Relaxed structures: Fm-3m RbI(110) on P63/mmc K3As(0001)

4 cells of RbI(110) on 5 of K3As(0001), with [1-10] along [1-100]; the film is strained by −1.7% and −3.6% in the plane and +2.7% along its normal. The learned potential PET-MAD placed the film on the substrate, for up to three pairs of terminations. DFT then relaxed up to 6 Å on each side of the interface, with the rest of the substrate held and the rest of the film rigid, and the same atoms of each slab alone.

The interface (25 As, 28 I, 75 K and 28 Rb atoms), relaxed in r2SCAN+rVV10:
156
Lattice="0 9.9675 0 -14.3869 -4.9838 0 0 0 56" pbc="T T F"
K -14.38 -1.656 6.891
K -8.626 -1.656 6.891
K -11.503 3.327 6.891
K -5.748 3.327 6.891
K -2.871 8.311 6.891
K -14.381 -4.983 8.649
As -11.516 -3.329 8.644
K -11.503 0.001 8.649
K -5.749 0.001 8.649
As -8.638 1.655 8.644
As -2.884 1.655 8.644
K -8.626 4.985 8.649
K -2.871 4.985 8.649
As -5.761 6.639 8.644
As -0.006 6.639 8.644
K -8.633 -1.662 10.389
K -11.511 3.322 10.389
K -5.756 3.322 10.389
K -0.001 3.322 10.389
K -2.879 8.306 10.389
K -11.509 -3.322 12.073
K -8.632 1.661 12.073
K -2.877 1.661 12.073
K -5.755 6.645 12.073
K 0 6.645 12.073
As -8.632 -1.661 13.782
K -11.509 0 13.782
K -5.755 0 13.782
K 0 0 13.782
As -11.509 3.323 13.782
As -5.755 3.323 13.782
As 0 3.322 13.782
K -8.632 4.984 13.782
K -2.877 4.984 13.782
As -2.877 8.306 13.782
K -11.509 -3.322 15.491
K -8.632 1.661 15.491
K -2.877 1.661 15.491
K -5.755 6.645 15.491
K 0 6.645 15.491
K -8.632 -1.661 17.158
K -11.509 3.323 17.158
K -5.755 3.323 17.158
K 0 3.322 17.158
K -2.877 8.306 17.158
As -11.509 -3.322 18.867
K -11.509 0 18.867
K -5.755 0 18.867
K 0 0 18.867
As -8.632 1.661 18.867
As -2.877 1.661 18.867
K -8.632 4.984 18.867
K -2.877 4.984 18.867
As -5.755 6.645 18.867
As 0 6.645 18.867
K -8.632 -1.661 20.576
K -11.509 3.323 20.576
K -5.755 3.323 20.576
K 0 3.322 20.576
K -2.877 8.306 20.576
K -11.509 -3.322 22.243
K -8.632 1.661 22.243
K -2.877 1.661 22.243
K -5.755 6.645 22.243
K 0 6.645 22.243
As -8.632 -1.661 23.952
K -11.509 0 23.952
K -5.755 0 23.952
K 0 0 23.952
As -11.509 3.323 23.952
As -5.755 3.323 23.952
As 0 3.322 23.952
K -8.632 4.984 23.952
K -2.877 4.984 23.952
As -2.877 8.306 23.952
K -11.509 -3.322 25.661
K -8.632 1.661 25.661
K -2.877 1.661 25.661
K -5.755 6.645 25.661
K 0 6.645 25.661
K -8.749 -1.813 27.402
K -11.482 3.338 27.426
K -0.008 3.366 27.413
K -5.755 3.593 27.353
K -2.772 8.135 27.387
K -5.751 0.167 28.236
As -5.75 6.757 28.801
As -0.038 6.567 29.039
As -11.48 -3.405 29.053
K -0.148 -0.012 29.148
K -11.369 -0.015 29.234
As -8.558 1.645 29.247
K -8.621 4.957 29.204
K -2.891 4.958 29.198
As -2.947 1.656 29.263
K -5.76 3.063 30.847
K -3.85 8.491 30.832
K -13.745 -1.742 30.913
K -7.623 -1.494 30.853
K -12.221 3.275 30.931
Rb -9.203 1.224 32.874
Rb -2.329 1.213 32.891
Rb -1.865 5.919 33.024
Rb -9.698 5.951 33.013
I -5.78 5.807 33.181
I -13.245 -4.272 33.327
I -5.764 0.559 33.259
I -12.685 0.699 33.302
I -9.342 -1.569 35.641
I -2.196 8.386 35.64
I -9.391 3.438 35.715
I -2.153 3.429 35.726
Rb -5.774 3.3 35.779
Rb -5.771 -1.766 35.87
Rb -12.927 -1.715 35.87
Rb -12.997 3.259 35.865
I -12.964 -4.156 38.441
I -12.964 0.828 38.441
Rb -9.367 0.828 38.441
I -5.77 0.828 38.441
Rb -2.174 0.828 38.441
Rb -9.367 5.811 38.441
I -5.77 5.811 38.441
Rb -2.174 5.811 38.441
Rb -12.964 -1.664 41.096
I -9.367 -1.664 41.096
Rb -5.77 -1.664 41.096
Rb -12.964 3.319 41.096
I -9.367 3.319 41.096
Rb -5.77 3.319 41.096
I -2.174 3.319 41.096
I -2.174 8.303 41.096
I -12.964 -4.156 43.751
I -12.964 0.828 43.751
Rb -9.367 0.828 43.751
I -5.77 0.828 43.751
Rb -2.174 0.828 43.751
Rb -9.367 5.811 43.751
I -5.77 5.811 43.751
Rb -2.174 5.811 43.751
Rb -12.957 -1.664 46.436
I -9.362 -1.661 46.44
Rb -5.763 -1.664 46.436
Rb -12.957 3.32 46.436
I -9.362 3.323 46.44
Rb -5.763 3.32 46.436
I -2.169 3.323 46.44
I -2.169 8.306 46.44
Rb -9.37 0.828 48.976
Rb -2.177 0.828 48.976
Rb -9.37 5.812 48.976
Rb -2.177 5.812 48.976
I -12.968 -4.153 49.064
I -12.968 0.831 49.064
I -5.774 0.831 49.064
I -5.774 5.815 49.064

The strained slab of Fm-3m RbI(110) alone (28 I and 28 Rb atoms), relaxed in r2SCAN+rVV10:
56
Lattice="0 9.9675 0 -14.3869 -4.9838 0 0 0 30.24" pbc="T T F"
I -12.941 0.853 7.149
I -12.949 -4.129 7.163
I -5.755 0.846 7.159
Rb -9.342 0.857 7.248
Rb -2.159 0.855 7.246
I -5.757 5.836 7.158
Rb -2.157 5.837 7.244
Rb -9.357 5.846 7.252
Rb -5.742 -1.65 9.778
Rb -12.943 -1.637 9.767
I -9.34 -1.629 9.792
Rb -12.943 3.333 9.773
Rb -5.753 3.335 9.77
I -2.151 3.349 9.79
I -9.347 3.352 9.79
I -2.151 8.331 9.785
I -12.955 -4.133 12.468
I -12.955 0.851 12.468
Rb -9.358 0.851 12.468
I -5.761 0.851 12.468
Rb -2.165 0.851 12.468
Rb -9.358 5.835 12.468
I -5.761 5.835 12.468
Rb -2.165 5.835 12.468
Rb -12.955 -1.641 15.123
I -9.358 -1.641 15.123
Rb -5.761 -1.641 15.123
Rb -12.955 3.343 15.123
I -9.358 3.343 15.123
Rb -5.761 3.343 15.123
I -2.165 3.343 15.123
I -2.165 8.327 15.123
I -12.955 -4.133 17.778
I -12.955 0.851 17.778
Rb -9.358 0.851 17.778
I -5.761 0.851 17.778
Rb -2.165 0.851 17.778
Rb -9.358 5.835 17.778
I -5.761 5.835 17.778
Rb -2.165 5.835 17.778
Rb -12.948 -1.641 20.463
I -9.353 -1.638 20.467
Rb -5.755 -1.641 20.463
Rb -12.948 3.343 20.463
I -9.353 3.346 20.467
Rb -5.755 3.343 20.463
I -2.16 3.346 20.467
I -2.16 8.33 20.467
Rb -9.362 0.852 23.003
Rb -2.168 0.852 23.003
Rb -9.362 5.835 23.003
Rb -2.168 5.835 23.003
I -12.959 -4.13 23.091
I -12.959 0.854 23.091
I -5.766 0.854 23.091
I -5.766 5.838 23.091
